Relaxed structures from a DFT study of F at the coincidence interface of Mo(110) with O-terminated α-quartz SiO2(0001)

They can include metastable forms and reference structures, such as a clean host or a free molecule. Learned potentials proposed many of the starting structures, and made any amorphous part.

A slab (FMo101O72Si30, net moment 3.5 μB), relaxed in r2SCAN with the first 35 atoms held:
204
Lattice="-5.4572 7.7176 0 -11.8239 -5.1451 0 0 0 35.64" pbc="T T F"
Si -12.531 -2.792 15.338
Si -7.523 -2.19 15.453
Si -14.877 1.474 15.468
Si -10.098 1.715 15.466
Si -5.642 1.717 15.479
Si -8.305 5.784 15.452
O -11.284 -2.181 16.149
O -13.486 1.748 16.289
O -7.02 1.66 16.337
O -9.639 5.588 16.342
O -8.462 -3.113 16.423
O -1.855 1.932 16.425
O -6.837 -1.115 16.478
O -10.925 0.724 16.47
O -9.459 2.805 16.505
O -16.039 1.476 16.639
O -4.506 1.902 16.625
O -7.241 6.363 16.605
Mo -7.851 2.904 17.947
Mo -13.236 3.101 17.922
Mo -7.103 0.399 17.982
Mo -1.542 0.508 18.017
Mo -12.432 0.595 17.952
Mo -11.426 -2.147 18.101
Mo -5.852 -2.061 18.081
Mo -5.995 5.548 18.121
Mo -8.857 -2.112 18.238
Mo -9.684 0.322 18.194
Mo -16.141 3.01 18.227
Mo -5.123 3.145 18.238
Mo -2.332 3.076 18.17
Mo -10.656 3.222 18.189
Mo -8.697 5.745 18.187
Mo -15.092 0.411 18.263
Mo -4.177 0.569 18.258
O -3.881 0.289 6.492
O -6.858 4.266 6.545
O -13.823 -0.548 6.61
O -9.384 -0.78 6.69
O -11.237 -4.005 6.815
O -12.015 2.926 6.919
O -3.332 3.766 7.003
O -7.994 1.274 7.322
O -9.927 -3.286 7.417
O -9.957 5.663 7.541
O -5.91 -2.2 7.772
Si -3.973 -0.496 7.884
Si -8.967 0.089 7.992
O -8.258 2.534 7.988
Si -6.902 3.52 7.964
Si -13.981 -1.158 8.094
Si -11.822 3.935 8.132
Si -10.671 -4.453 8.262
O -5.563 2.695 8.346
O -15.461 1.845 8.55
O -13.081 -2.356 8.649
O -2.562 -0.821 8.644
O -10.203 0.742 8.813
O -4.87 0.254 9.015
O -13.183 4.334 8.968
O -8.114 -0.751 9.077
O -10.794 3.302 9.222
O -7.203 4.453 9.263
O -14.235 -0.262 9.406
O -11.477 -4.102 9.624
Si -5.309 1.692 9.577
Si -7.912 5.782 9.81
Si -7.826 -2.082 9.923
Si -15.126 0.99 9.877
Si -10.45 1.891 9.91
Si -12.44 -2.868 10.034
O -9.358 5.407 10.408
O -6.646 1.544 10.45
O -4.197 2.335 10.569
O -4.634 5.592 10.606
O -6.488 -1.939 10.803
O -11.576 -1.735 10.809
O -11.699 1.452 10.842
O -14.295 1.87 10.947
O -9.187 2.039 10.907
O -9.028 -2.307 10.969
O -1.725 1.794 11.1
O -7.075 6.387 11.059
Si -5.056 -2.096 11.481
Si -7.755 1.781 11.564
Si -3.106 2.329 11.739
Si -5.655 6.103 11.742
Si -10.323 -1.905 11.811
Si -12.938 1.744 11.806
O -4.792 -0.739 12.313
O -16.899 2.287 12.415
O -2.978 3.82 12.37
O -7.728 0.451 12.498
O -7.44 3.044 12.528
O -10.473 4.391 12.549
O -12.762 3.137 12.63
O -10.124 -0.534 12.659
O -10.543 -3.059 12.909
O -13.059 0.55 12.896
O -3.477 1.39 12.998
O -5.82 5.048 12.956
Si -13.952 -0.614 13.541
Si -8.798 -0.183 13.511
Si -4.158 0.046 13.539
Si -11.52 3.65 13.52
Si -10.946 -4.451 13.561
Si -6.673 3.888 13.647
O -8.304 -1.534 14.226
O -13.036 -1.719 14.263
O -3.034 -0.809 14.323
O -10.912 2.356 14.258
O -15.162 2.642 14.402
O -5.64 2.99 14.502
O -12.146 -4.183 14.614
O -5.335 0.403 14.609
O -14.884 0.048 14.709
O -8.981 0.842 14.735
O -7.734 4.463 14.744
O -11.863 4.624 14.755
Mo -11.515 1.797 20.226
Mo -8.725 1.765 20.245
Mo -12.399 -3.367 20.34
Mo -9.655 -3.39 20.312
Mo -13.25 -0.811 20.318
Mo -10.595 -0.781 20.33
Mo -7.818 -0.831 20.333
Mo -5.132 -0.786 20.291
Mo -14.178 1.758 20.282
Mo -6.05 1.795 20.289
Mo -3.266 1.77 20.312
Mo -9.641 4.336 20.303
Mo -12.406 4.378 20.337
Mo -6.947 4.357 20.297
Mo -4.183 4.352 20.349
Mo -5.144 6.934 20.294
Mo -2.356 -0.797 20.372
Mo -8.759 -2.07 22.547
Mo -6.011 -2.093 22.536
Mo -15.111 0.494 22.543
Mo -12.376 0.491 22.546
Mo -9.67 0.498 22.516
Mo -6.933 0.483 22.538
Mo -13.286 3.063 22.534
Mo -10.553 3.055 22.523
Mo -7.842 3.055 22.537
Mo -8.757 5.639 22.542
Mo -11.469 -2.101 22.567
Mo -4.208 0.488 22.556
Mo -1.474 0.487 22.555
Mo -5.11 3.047 22.55
Mo -16.017 3.053 22.553
Mo -2.375 3.067 22.562
Mo -6.017 5.62 22.565
Mo -12.388 4.343 24.747
Mo -12.382 -3.37 24.794
Mo -9.648 -3.379 24.785
Mo -13.295 -0.801 24.769
Mo -10.565 -0.802 24.787
Mo -7.839 -0.795 24.762
Mo -5.111 -0.796 24.778
Mo -2.377 -0.792 24.792
Mo -14.206 1.771 24.775
Mo -11.475 1.771 24.759
Mo -8.746 1.774 24.758
Mo -6.02 1.778 24.768
Mo -3.287 1.773 24.784
Mo -9.659 4.346 24.762
Mo -4.194 4.339 24.787
Mo -6.929 4.353 24.759
Mo -5.104 6.923 24.778
Mo -11.484 -2.085 27.031
Mo -8.748 -2.094 27.01
Mo -6.023 -2.072 27.017
Mo -15.111 0.488 26.985
Mo -12.393 0.486 27.007
Mo -9.673 0.48 27.012
Mo -6.935 0.493 27.027
Mo -4.216 0.507 27.033
Mo -1.455 0.488 27.037
Mo -2.361 3.043 27.042
Mo -16.037 3.077 27.038
Mo -13.283 3.054 27.001
Mo -10.567 3.074 26.995
Mo -7.836 3.054 27.006
Mo -5.119 3.078 27
Mo -8.731 5.645 27.008
Mo -6.008 5.633 27.008
Mo -9.584 -3.335 29.094
Mo -10.523 -0.768 29.091
Mo -2.406 -0.803 29.083
Mo -13.347 -0.696 29.116
Mo -14.173 1.755 29.134
Mo -11.476 1.807 29.14
Mo -8.815 1.814 29.127
Mo -3.323 1.757 29.085
Mo -12.41 4.332 29.119
Mo -6.927 4.286 29.139
Mo -9.672 4.379 29.136
Mo -4.225 4.362 29.133
Mo -5.069 6.823 29.105
Mo -5.081 -0.876 29.157
Mo -7.856 -0.725 29.156
Mo -6.029 1.823 29.178
F -6.302 0.062 30.631

A slab (FMo101O72Si30, net moment 0.6 μB), relaxed in r2SCAN with the first 35 atoms held:
204
Lattice="-5.4572 7.7176 0 -11.8239 -5.1451 0 0 0 35.64" pbc="T T F"
Si -12.531 -2.792 15.338
Si -7.523 -2.19 15.453
Si -14.877 1.474 15.468
Si -10.098 1.715 15.466
Si -5.642 1.717 15.479
Si -8.305 5.784 15.452
O -11.284 -2.181 16.149
O -13.486 1.748 16.289
O -7.02 1.66 16.337
O -9.639 5.588 16.342
O -8.462 -3.113 16.423
O -1.855 1.932 16.425
O -6.837 -1.115 16.478
O -10.925 0.724 16.47
O -9.459 2.805 16.505
O -16.039 1.476 16.639
O -4.506 1.902 16.625
O -7.241 6.363 16.605
Mo -7.851 2.904 17.947
Mo -13.236 3.101 17.922
Mo -7.103 0.399 17.982
Mo -1.542 0.508 18.017
Mo -12.432 0.595 17.952
Mo -11.426 -2.147 18.101
Mo -5.852 -2.061 18.081
Mo -5.995 5.548 18.121
Mo -8.857 -2.112 18.238
Mo -9.684 0.322 18.194
Mo -16.141 3.01 18.227
Mo -5.123 3.145 18.238
Mo -2.332 3.076 18.17
Mo -10.656 3.222 18.189
Mo -8.697 5.745 18.187
Mo -15.092 0.411 18.263
Mo -4.177 0.569 18.258
F -5.637 0.179 6.252
O -7.05 3.786 6.449
O -13.829 -0.46 6.545
O -4.22 -0.012 6.516
O -9.457 -2.552 6.618
O -10.431 -3.578 6.909
O -9.976 -1.332 7.208
O -12.659 0.435 7.222
O -8.337 0.861 7.201
O -6.402 -2.695 7.424
O -10.479 5.358 7.79
Si -7.063 3.164 7.895
Si -4.417 -0.824 7.955
Si -13.398 -0.726 8.078
Si -9.068 -0.302 8.138
O -8.272 1.996 8.138
O -13.797 3.441 8.245
Si -9.954 -4.329 8.323
O -5.61 2.576 8.38
O -12.686 -2.078 8.548
O -2.923 -1.167 8.475
Si -12.269 3.858 8.542
O -15.724 1.817 8.562
O -11.132 2.73 8.673
O -7.962 -0.997 9.093
O -5.125 0.103 9.072
O -10.217 0.327 9.078
O -7.489 4.139 9.155
O -14.342 -0.309 9.312
O -10.86 -3.646 9.526
Si -5.348 1.608 9.635
Si -8.1 5.512 9.694
Si -15.219 0.942 9.832
Si -10.545 1.728 9.803
Si -12.126 -2.699 9.927
O -12.418 4.455 10.035
Si -7.603 -1.836 10.422
O -9.529 5.239 10.414
O -4.101 2.115 10.543
O -6.644 1.611 10.59
O -4.651 5.495 10.638
O -9.274 2.196 10.7
O -1.536 1.834 10.811
O -7.133 6.202 10.81
O -11.522 -1.569 10.923
O -11.731 1.464 10.87
O -14.331 1.841 10.87
O -8.928 -1.989 11.293
O -6.397 -1.27 11.316
Si -7.919 1.876 11.506
Si -4.982 -1.982 11.632
Si -2.899 2.292 11.596
Si -5.774 6.033 11.655
Si -13 1.756 11.795
Si -10.358 -1.834 11.994
O -2.847 3.795 12.241
O -4.227 -0.767 12.337
O -8.055 0.546 12.415
O -5.28 7.398 12.355
O -7.644 3.09 12.536
O -10.554 4.476 12.642
O -12.808 3.13 12.653
O -10.574 -3.176 12.831
O -13.109 0.584 12.899
O -5.938 5.014 12.896
O -10.316 -0.581 13.018
O -3.14 1.431 12.958
Si -11.038 -4.534 13.51
Si -13.955 -0.631 13.513
Si -8.868 -0.16 13.589
Si -3.897 0.16 13.57
Si -11.561 3.625 13.55
Si -6.773 3.867 13.625
O -8.187 -1.496 14.18
O -10.863 2.324 14.205
O -13.027 -1.718 14.255
O -15.237 2.56 14.334
O -2.872 -0.67 14.482
O -5.202 0.493 14.507
O -5.727 2.983 14.478
O -12.167 -4.189 14.613
O -14.88 0.026 14.704
O -7.813 4.462 14.722
O -8.928 0.828 14.844
O -11.906 4.516 14.842
Mo -11.515 1.796 20.225
Mo -8.725 1.765 20.244
Mo -12.398 -3.367 20.34
Mo -9.655 -3.39 20.312
Mo -13.25 -0.811 20.318
Mo -10.595 -0.781 20.33
Mo -7.818 -0.83 20.333
Mo -5.132 -0.786 20.29
Mo -14.177 1.759 20.282
Mo -6.05 1.795 20.289
Mo -3.265 1.77 20.311
Mo -9.641 4.336 20.302
Mo -12.406 4.379 20.337
Mo -6.946 4.356 20.296
Mo -4.182 4.353 20.349
Mo -5.144 6.934 20.295
Mo -2.355 -0.797 20.37
Mo -8.76 -2.07 22.546
Mo -6.011 -2.094 22.535
Mo -15.112 0.493 22.544
Mo -12.376 0.493 22.548
Mo -9.671 0.498 22.514
Mo -6.934 0.483 22.536
Mo -5.111 3.047 22.549
Mo -13.287 3.06 22.535
Mo -10.553 3.055 22.523
Mo -7.842 3.055 22.535
Mo -8.756 5.637 22.541
Mo -11.47 -2.101 22.568
Mo -4.206 0.488 22.555
Mo -1.474 0.487 22.556
Mo -16.018 3.053 22.554
Mo -2.374 3.068 22.562
Mo -6.017 5.62 22.565
Mo -12.382 -3.369 24.795
Mo -9.651 -3.38 24.784
Mo -13.297 -0.801 24.773
Mo -10.563 -0.802 24.788
Mo -7.84 -0.796 24.756
Mo -5.106 -0.798 24.769
Mo -2.378 -0.791 24.793
Mo -14.205 1.772 24.778
Mo -11.474 1.769 24.76
Mo -8.748 1.774 24.757
Mo -6.02 1.779 24.761
Mo -3.289 1.774 24.785
Mo -12.387 4.343 24.75
Mo -9.657 4.345 24.762
Mo -4.194 4.344 24.787
Mo -6.932 4.353 24.761
Mo -5.104 6.923 24.781
Mo -11.485 -2.086 27.034
Mo -8.74 -2.1 27.013
Mo -6.022 -2.081 26.999
Mo -15.112 0.486 26.991
Mo -12.391 0.491 27.007
Mo -9.667 0.477 27.019
Mo -6.926 0.487 27.004
Mo -4.207 0.503 27.015
Mo -1.46 0.49 27.039
Mo -7.835 3.049 27.009
Mo -2.358 3.046 27.043
Mo -16.042 3.074 27.04
Mo -13.287 3.05 27
Mo -10.57 3.073 27.007
Mo -5.115 3.072 26.998
Mo -8.736 5.642 27.024
Mo -6.011 5.631 27.011
Mo -9.583 -3.34 29.094
Mo -10.545 -0.769 29.086
Mo -7.797 -0.765 29.13
Mo -5.153 -0.833 29.132
Mo -2.402 -0.822 29.086
Mo -13.318 -0.7 29.107
Mo -3.362 1.75 29.099
Mo -14.166 1.759 29.134
Mo -11.471 1.818 29.134
Mo -8.749 1.771 29.134
Mo -6.004 1.771 29.138
Mo -12.398 4.349 29.139
Mo -6.93 4.301 29.138
Mo -9.655 4.351 29.132
Mo -4.233 4.364 29.136
Mo -5.083 6.822 29.106

A slab (Mo101O72Si30, net moment 1.5 μB), relaxed in r2SCAN with the first 35 atoms held:
203
Lattice="-5.4572 7.7176 0 -11.8239 -5.1451 0 0 0 35.64" pbc="T T F"
Si -12.531 -2.792 15.338
Si -7.523 -2.19 15.453
Si -14.877 1.474 15.468
Si -10.098 1.715 15.466
Si -5.642 1.717 15.479
Si -8.305 5.784 15.452
O -11.284 -2.181 16.149
O -13.486 1.748 16.289
O -7.02 1.66 16.337
O -9.639 5.588 16.342
O -8.462 -3.113 16.423
O -1.855 1.932 16.425
O -6.837 -1.115 16.478
O -10.925 0.724 16.47
O -9.459 2.805 16.505
O -16.039 1.476 16.639
O -4.506 1.902 16.625
O -7.241 6.363 16.605
Mo -7.851 2.904 17.947
Mo -13.236 3.101 17.922
Mo -7.103 0.399 17.982
Mo -1.542 0.508 18.017
Mo -12.432 0.595 17.952
Mo -11.426 -2.147 18.101
Mo -5.852 -2.061 18.081
Mo -5.995 5.548 18.121
Mo -8.857 -2.112 18.238
Mo -9.684 0.322 18.194
Mo -16.141 3.01 18.227
Mo -5.123 3.145 18.238
Mo -2.332 3.076 18.17
Mo -10.656 3.222 18.189
Mo -8.697 5.745 18.187
Mo -15.092 0.411 18.263
Mo -4.177 0.569 18.258
O -7.029 3.753 6.442
O -13.832 -0.459 6.546
O -4.599 -0.028 6.525
O -9.452 -2.561 6.613
O -10.433 -3.577 6.912
O -9.959 -1.334 7.201
O -12.662 0.437 7.225
O -8.306 0.853 7.216
O -6.377 -2.723 7.422
O -10.464 5.325 7.834
Si -4.455 -0.807 7.911
Si -7.06 3.152 7.92
Si -13.398 -0.728 8.078
Si -9.052 -0.316 8.141
O -8.302 2.024 8.106
Si -9.956 -4.333 8.325
O -13.8 3.439 8.25
O -5.614 2.559 8.383
O -12.683 -2.078 8.546
O -2.953 -1.17 8.457
Si -12.266 3.843 8.539
O -15.722 1.812 8.565
O -11.146 2.698 8.674
O -7.946 -1.017 9.09
O -5.091 0.099 9.117
O -10.196 0.315 9.085
O -7.485 4.156 9.141
O -14.341 -0.313 9.315
O -10.867 -3.655 9.527
Si -5.341 1.599 9.651
Si -8.113 5.531 9.675
Si -15.215 0.939 9.835
Si -10.547 1.712 9.807
Si -12.13 -2.703 9.926
O -12.408 4.438 10.036
Si -7.595 -1.855 10.422
O -9.515 5.222 10.432
O -6.654 1.617 10.586
O -4.115 2.145 10.564
O -4.648 5.494 10.642
O -9.277 2.194 10.7
O -1.544 1.838 10.81
O -7.13 6.214 10.788
O -11.522 -1.575 10.921
O -11.726 1.441 10.878
O -14.326 1.837 10.874
O -8.926 -1.999 11.287
O -6.397 -1.284 11.323
Si -7.925 1.873 11.509
Si -4.973 -1.98 11.635
Si -2.899 2.302 11.602
Si -5.782 6.034 11.645
Si -12.994 1.755 11.798
Si -10.355 -1.841 11.989
O -2.839 3.805 12.247
O -4.227 -0.749 12.326
O -8.057 0.539 12.413
O -5.287 7.394 12.357
O -7.654 3.08 12.548
O -12.794 3.135 12.646
O -10.541 4.492 12.664
O -10.573 -3.181 12.829
O -13.109 0.596 12.917
O -5.954 5.011 12.884
O -10.315 -0.59 13.015
O -3.136 1.441 12.968
Si -11.041 -4.538 13.508
Si -13.951 -0.625 13.52
Si -8.87 -0.164 13.588
Si -3.895 0.165 13.568
Si -11.554 3.629 13.552
Si -6.777 3.865 13.625
O -8.185 -1.498 14.179
O -10.86 2.325 14.205
O -13.024 -1.714 14.259
O -15.238 2.558 14.333
O -2.874 -0.674 14.478
O -5.2 0.493 14.509
O -5.727 2.984 14.479
O -12.166 -4.189 14.614
O -14.881 0.022 14.712
O -7.81 4.46 14.729
O -8.931 0.823 14.846
O -11.909 4.509 14.851
Mo -11.515 1.796 20.225
Mo -8.726 1.765 20.244
Mo -12.398 -3.367 20.34
Mo -9.656 -3.391 20.313
Mo -13.25 -0.811 20.318
Mo -10.595 -0.781 20.33
Mo -7.818 -0.83 20.334
Mo -5.132 -0.786 20.29
Mo -14.177 1.759 20.282
Mo -6.05 1.795 20.289
Mo -3.265 1.77 20.311
Mo -9.641 4.336 20.302
Mo -12.406 4.379 20.337
Mo -6.946 4.356 20.296
Mo -4.182 4.353 20.349
Mo -5.144 6.934 20.295
Mo -2.355 -0.797 20.37
Mo -8.76 -2.07 22.546
Mo -6.011 -2.094 22.535
Mo -15.112 0.493 22.544
Mo -12.376 0.493 22.548
Mo -9.671 0.498 22.514
Mo -6.934 0.483 22.536
Mo -5.111 3.047 22.549
Mo -13.287 3.06 22.535
Mo -10.553 3.055 22.523
Mo -7.842 3.055 22.535
Mo -8.756 5.637 22.541
Mo -11.47 -2.101 22.568
Mo -4.206 0.488 22.555
Mo -1.474 0.487 22.556
Mo -16.018 3.053 22.554
Mo -2.374 3.068 22.562
Mo -6.017 5.62 22.565
Mo -12.382 -3.369 24.795
Mo -9.651 -3.38 24.784
Mo -13.297 -0.801 24.773
Mo -10.563 -0.802 24.788
Mo -7.84 -0.796 24.756
Mo -5.106 -0.798 24.769
Mo -2.378 -0.791 24.793
Mo -14.205 1.772 24.778
Mo -11.474 1.769 24.76
Mo -8.748 1.774 24.757
Mo -6.02 1.779 24.761
Mo -3.289 1.774 24.785
Mo -12.387 4.343 24.75
Mo -9.657 4.345 24.762
Mo -4.194 4.344 24.788
Mo -6.932 4.353 24.761
Mo -5.104 6.923 24.781
Mo -11.485 -2.086 27.034
Mo -8.74 -2.1 27.013
Mo -6.022 -2.081 26.999
Mo -15.112 0.486 26.991
Mo -12.391 0.491 27.007
Mo -9.667 0.477 27.019
Mo -6.926 0.487 27.004
Mo -4.207 0.503 27.016
Mo -1.46 0.49 27.039
Mo -7.835 3.049 27.009
Mo -2.358 3.046 27.044
Mo -16.042 3.074 27.04
Mo -13.287 3.05 27
Mo -10.57 3.073 27.007
Mo -5.115 3.072 26.998
Mo -8.736 5.642 27.024
Mo -6.011 5.631 27.011
Mo -9.583 -3.339 29.094
Mo -10.545 -0.769 29.086
Mo -7.797 -0.765 29.13
Mo -5.153 -0.833 29.132
Mo -2.402 -0.822 29.086
Mo -13.318 -0.7 29.107
Mo -3.362 1.75 29.099
Mo -14.166 1.759 29.134
Mo -11.471 1.818 29.134
Mo -8.749 1.771 29.134
Mo -6.004 1.771 29.139
Mo -12.398 4.349 29.139
Mo -6.93 4.301 29.138
Mo -9.655 4.351 29.132
Mo -4.233 4.365 29.136
Mo -5.083 6.822 29.106

A slab (FMo100O72Si30, net moment 3.5 μB), relaxed in r2SCAN with the first 35 atoms held:
203
Lattice="-5.4572 7.7176 0 -11.8239 -5.1451 0 0 0 35.64" pbc="T T F"
Si -12.531 -2.792 15.338
Si -7.523 -2.19 15.453
Si -14.877 1.474 15.468
Si -10.098 1.715 15.466
Si -5.642 1.717 15.479
Si -8.305 5.784 15.452
O -11.284 -2.181 16.149
O -13.486 1.748 16.289
O -7.02 1.66 16.337
O -9.639 5.588 16.342
O -8.462 -3.113 16.423
O -1.855 1.932 16.425
O -6.837 -1.115 16.478
O -10.925 0.724 16.47
O -9.459 2.805 16.505
O -16.039 1.476 16.639
O -4.506 1.902 16.625
O -7.241 6.363 16.605
Mo -7.851 2.904 17.947
Mo -13.236 3.101 17.922
Mo -7.103 0.399 17.982
Mo -1.542 0.508 18.017
Mo -12.432 0.595 17.952
Mo -11.426 -2.147 18.101
Mo -5.852 -2.061 18.081
Mo -5.995 5.548 18.121
Mo -8.857 -2.112 18.238
Mo -9.684 0.322 18.194
Mo -16.141 3.01 18.227
Mo -5.123 3.145 18.238
Mo -2.332 3.076 18.17
Mo -10.656 3.222 18.189
Mo -8.697 5.745 18.187
Mo -15.092 0.411 18.263
Mo -4.177 0.569 18.258
O -3.88 0.293 6.492
O -6.859 4.262 6.543
O -13.824 -0.55 6.609
O -9.39 -0.782 6.691
O -11.233 -4.005 6.813
O -12.011 2.93 6.918
O -3.333 3.764 7.003
O -8.001 1.274 7.318
O -9.924 -3.285 7.418
O -9.958 5.666 7.534
O -5.909 -2.198 7.776
Si -3.972 -0.495 7.882
Si -8.971 0.089 7.992
O -8.26 2.533 7.989
Si -6.903 3.517 7.964
Si -13.982 -1.16 8.093
Si -11.821 3.937 8.132
Si -10.67 -4.453 8.261
O -5.564 2.693 8.345
O -15.46 1.845 8.549
O -13.083 -2.358 8.65
O -2.562 -0.823 8.641
O -10.207 0.741 8.813
O -4.87 0.253 9.015
O -13.183 4.336 8.966
O -8.116 -0.749 9.077
O -10.795 3.302 9.224
O -7.203 4.452 9.262
O -14.233 -0.262 9.405
O -11.475 -4.102 9.623
Si -5.307 1.692 9.577
Si -7.911 5.781 9.809
Si -7.826 -2.081 9.922
Si -15.125 0.99 9.876
Si -10.45 1.891 9.911
Si -12.439 -2.868 10.034
O -9.356 5.406 10.409
O -6.641 1.544 10.454
O -4.192 2.335 10.564
O -4.633 5.591 10.605
O -6.486 -1.939 10.8
O -11.574 -1.734 10.806
O -11.697 1.452 10.846
O -14.294 1.87 10.946
O -9.184 2.038 10.904
O -9.025 -2.305 10.972
O -1.722 1.795 11.102
O -7.073 6.388 11.055
Si -5.056 -2.097 11.48
Si -7.754 1.778 11.565
Si -3.105 2.329 11.738
Si -5.654 6.102 11.741
Si -10.323 -1.905 11.811
Si -12.939 1.744 11.807
O -4.793 -0.741 12.314
O -16.899 2.284 12.416
O -2.979 3.819 12.371
O -7.729 0.448 12.496
O -7.443 3.04 12.532
O -10.475 4.389 12.546
O -12.764 3.136 12.632
O -10.126 -0.535 12.661
O -10.544 -3.06 12.906
O -13.061 0.55 12.896
O -3.478 1.389 12.996
O -5.821 5.045 12.952
Si -13.953 -0.615 13.542
Si -8.8 -0.183 13.512
Si -4.159 0.045 13.539
Si -11.521 3.65 13.52
Si -10.946 -4.451 13.56
Si -6.674 3.887 13.648
O -8.306 -1.534 14.227
O -13.037 -1.719 14.263
O -3.034 -0.809 14.323
O -10.913 2.357 14.258
O -15.162 2.643 14.402
O -5.639 2.991 14.503
O -12.146 -4.183 14.613
O -5.335 0.403 14.608
O -14.885 0.047 14.709
O -8.981 0.843 14.734
O -7.734 4.464 14.744
O -11.862 4.626 14.754
Mo -11.515 1.795 20.227
Mo -8.724 1.766 20.245
Mo -12.4 -3.368 20.341
Mo -9.656 -3.39 20.312
Mo -13.251 -0.812 20.316
Mo -10.596 -0.783 20.328
Mo -7.817 -0.829 20.33
Mo -5.13 -0.787 20.293
Mo -14.178 1.76 20.28
Mo -6.048 1.795 20.289
Mo -3.266 1.77 20.314
Mo -9.639 4.335 20.301
Mo -12.404 4.379 20.337
Mo -6.946 4.357 20.298
Mo -5.144 6.933 20.297
Mo -2.356 -0.796 20.372
Mo -4.183 4.352 20.351
Mo -8.763 -2.07 22.54
Mo -6.01 -2.097 22.528
Mo -15.11 0.489 22.547
Mo -12.376 0.495 22.539
Mo -9.669 0.496 22.51
Mo -6.929 0.478 22.539
Mo -13.289 3.062 22.531
Mo -10.552 3.055 22.522
Mo -7.839 3.051 22.536
Mo -8.758 5.638 22.547
Mo -11.477 -2.098 22.566
Mo -4.204 0.491 22.565
Mo -1.477 0.488 22.555
Mo -5.11 3.045 22.55
Mo -16.021 3.052 22.553
Mo -2.377 3.066 22.571
Mo -6.018 5.618 22.567
Mo -11.475 1.767 24.745
Mo -8.748 1.777 24.745
Mo -12.382 4.348 24.739
Mo -12.382 -3.376 24.802
Mo -9.66 -3.378 24.773
Mo -13.297 -0.814 24.784
Mo -10.572 -0.801 24.777
Mo -7.835 -0.792 24.751
Mo -5.097 -0.79 24.783
Mo -2.373 -0.791 24.798
Mo -14.207 1.766 24.769
Mo -6.014 1.78 24.771
Mo -3.292 1.777 24.806
Mo -9.656 4.346 24.755
Mo -6.924 4.35 24.775
Mo -4.2 4.341 24.788
Mo -5.111 6.925 24.774
Mo -8.752 -2.101 26.991
Mo -6.014 -2.076 26.998
Mo -15.108 0.498 26.959
Mo -12.398 0.492 27.007
Mo -9.663 0.475 27.004
Mo -6.926 0.483 26.982
Mo -4.187 0.508 27.041
Mo -1.492 0.485 27.031
Mo -7.821 3.048 27.009
Mo -16.043 3.066 27.021
Mo -13.291 3.065 26.982
Mo -10.565 3.067 27
Mo -5.083 3.053 27.035
Mo -2.373 3.063 27.042
Mo -8.729 5.63 27.017
Mo -6.001 5.618 27.016
Mo -11.497 -2.1 27.051
Mo -9.595 -3.349 29.096
Mo -2.402 -0.927 29.083
Mo -10.491 -0.76 29.091
Mo -7.838 -0.795 29.1
Mo -5.18 -0.819 29.095
Mo -13.323 -0.652 29.068
Mo -14.181 1.805 29.125
Mo -11.498 1.825 29.114
Mo -8.727 1.766 29.114
Mo -9.629 4.28 29.129
Mo -12.41 4.358 29.131
Mo -5.01 6.816 29.111
Mo -6.058 1.663 29.165
Mo -6.996 4.382 29.161
Mo -4.193 4.473 29.195
F -5.477 3.306 30.512
